Relaxed crystal structures

BaAuGa3 (I4mm), relaxed in r2SCAN:
{"group": "I4mm", "cell": {"a": 4.536, "c": 10.989}, "sites": [["Ba", "2a", 0, 0, 0], ["Au", "2a", 0, 0, 0.6287], ["Ga", "2a", 0, 0, 0.3862], ["Ga", "4b", 0, 0.5, 0.2525]]}

BaPt4Ga (Cmmm), relaxed in r2SCAN:
{"group": "Cmmm", "cell": {"a": 5.801, "b": 9.313, "c": 4.282}, "sites": [["Ba", "2a", 0, 0, 0], ["Ga", "2c", 0.5, 0, 0.5], ["Pt", "4i", 0, 0.3404, 0], ["Pt", "4f", 0.25, 0.25, 0.5]]}

BaPt2Ga (P63/mmc), relaxed in r2SCAN:
{"group": "P6_3/mmc", "cell": {"a": 4.422, "c": 11.226}, "sites": [["Ba", "2c", "1/3", "2/3", 0.25], ["Ga", "2a", 0, 0, 0], ["Pt", "4f", "1/3", "2/3", 0.5435]]}

NaBaPt4Ga2 (P-6m2), relaxed in r2SCAN:
{"group": "P-6m2", "cell": {"a": 4.402, "c": 10.598}, "sites": [["Ba", "1c", "1/3", "2/3", 0], ["Na", "1f", "2/3", "1/3", 0.5], ["Ga", "2g", 0, 0, 0.2696], ["Pt", "2i", "2/3", "1/3", 0.2232], ["Pt", "2h", "1/3", "2/3", 0.3055]]}

NaPt2Ga (P63/mmc), no spin, relaxed in r2SCAN:
{"group": "P6_3/mmc", "cell": {"a": 4.296, "c": 8.7}, "sites": [["Na", "2c", "1/3", "2/3", 0.25], ["Ga", "2a", 0, 0, 0], ["Pt", "4f", "1/3", "2/3", 0.5787]]}

LiBaPt3Ga (Amm2), relaxed in r2SCAN:
{"group": "Amm2", "cell": {"a": 4.134, "b": 5.76, "c": 9.467}, "sites": [["Ba", "2a", 0, 0, 0], ["Li", "2b", 0.5, 0, 0.5005], ["Pt", "2a", 0, 0, 0.3547], ["Ga", "2a", 0, 0, 0.6594], ["Pt", "4e", 0.5, 0.2546, 0.2461]]}

Na2Ba2Pt12Ga3 (C2/m), relaxed in r2SCAN:
{"group": "C2/m", "cell": {"a": 10.468, "b": 9.129, "c": 7.169, "beta": 94.76}, "sites": [["Na", "4i", 0.9103, 0, 0.0939], ["Ba", "4i", 0.6597, 0, 0.3456], ["Ga", "2c", 0, 0, 0.5], ["Ga", "4i", 0.337, 0, 0.1612], ["Pt", "8j", 0.9074, 0.2546, 0.3381], ["Pt", "4e", 0.25, 0.25, 0], ["Pt", "4g", 0, 0.32, 0], ["Pt", "8j", 0.151, 0.1568, 0.313]]}

Li2Ba2Pt12Ga3 (C2/m), no spin, relaxed in r2SCAN:
{"group": "C2/m", "cell": {"a": 10.5, "b": 8.951, "c": 7.146, "beta": 95.73}, "sites": [["Li", "4i", 0.9089, 0, 0.094], ["Ba", "4i", 0.6588, 0, 0.3471], ["Ga", "2c", 0, 0, 0.5], ["Ga", "4i", 0.3357, 0, 0.1556], ["Pt", "8j", 0.9049, 0.2465, 0.3356], ["Pt", "4e", 0.25, 0.25, 0], ["Pt", "4g", 0, 0.3102, 0], ["Pt", "8j", 0.1492, 0.1565, 0.3081]]}

Li3Ba2Pt12Ga2 (C2/m), no spin, relaxed in r2SCAN:
{"group": "C2/m", "cell": {"a": 10.516, "b": 8.926, "c": 7.102, "beta": 96.79}, "sites": [["Li", "4i", 0.9175, 0, 0.1064], ["Ba", "4i", 0.6648, 0, 0.3442], ["Li", "2c", 0, 0, 0.5], ["Ga", "4i", 0.3346, 0, 0.1577], ["Pt", "8j", 0.908, 0.2543, 0.3416], ["Pt", "4e", 0.25, 0.25, 0], ["Pt", "4g", 0, 0.3041, 0], ["Pt", "8j", 0.1459, 0.1559, 0.3061]]}

Li2Ba2Pt13Ga2 (C2/m), no spin, relaxed in r2SCAN:
{"group": "C2/m", "cell": {"a": 10.497, "b": 9.071, "c": 7.13, "beta": 97.06}, "sites": [["Li", "4i", 0.9267, 0, 0.1262], ["Ba", "4i", 0.6655, 0, 0.3393], ["Pt", "2c", 0, 0, 0.5], ["Ga", "4i", 0.3361, 0, 0.1622], ["Pt", "8j", 0.9103, 0.2586, 0.3376], ["Pt", "4e", 0.25, 0.25, 0], ["Pt", "4g", 0, 0.303, 0], ["Pt", "8j", 0.1536, 0.1572, 0.3095]]}

Na2Ba2Au12Ga3 (C2/m), relaxed in r2SCAN:
{"group": "C2/m", "cell": {"a": 10.93, "b": 9.368, "c": 7.62, "beta": 97.22}, "sites": [["Na", "4i", 0.9071, 0, 0.0981], ["Ba", "4i", 0.6596, 0, 0.3534], ["Ga", "2c", 0, 0, 0.5], ["Ga", "4i", 0.3421, 0, 0.1717], ["Au", "8j", 0.9024, 0.252, 0.349], ["Au", "4e", 0.25, 0.25, 0], ["Au", "4g", 0, 0.3338, 0], ["Au", "8j", 0.1438, 0.1491, 0.2936]]}
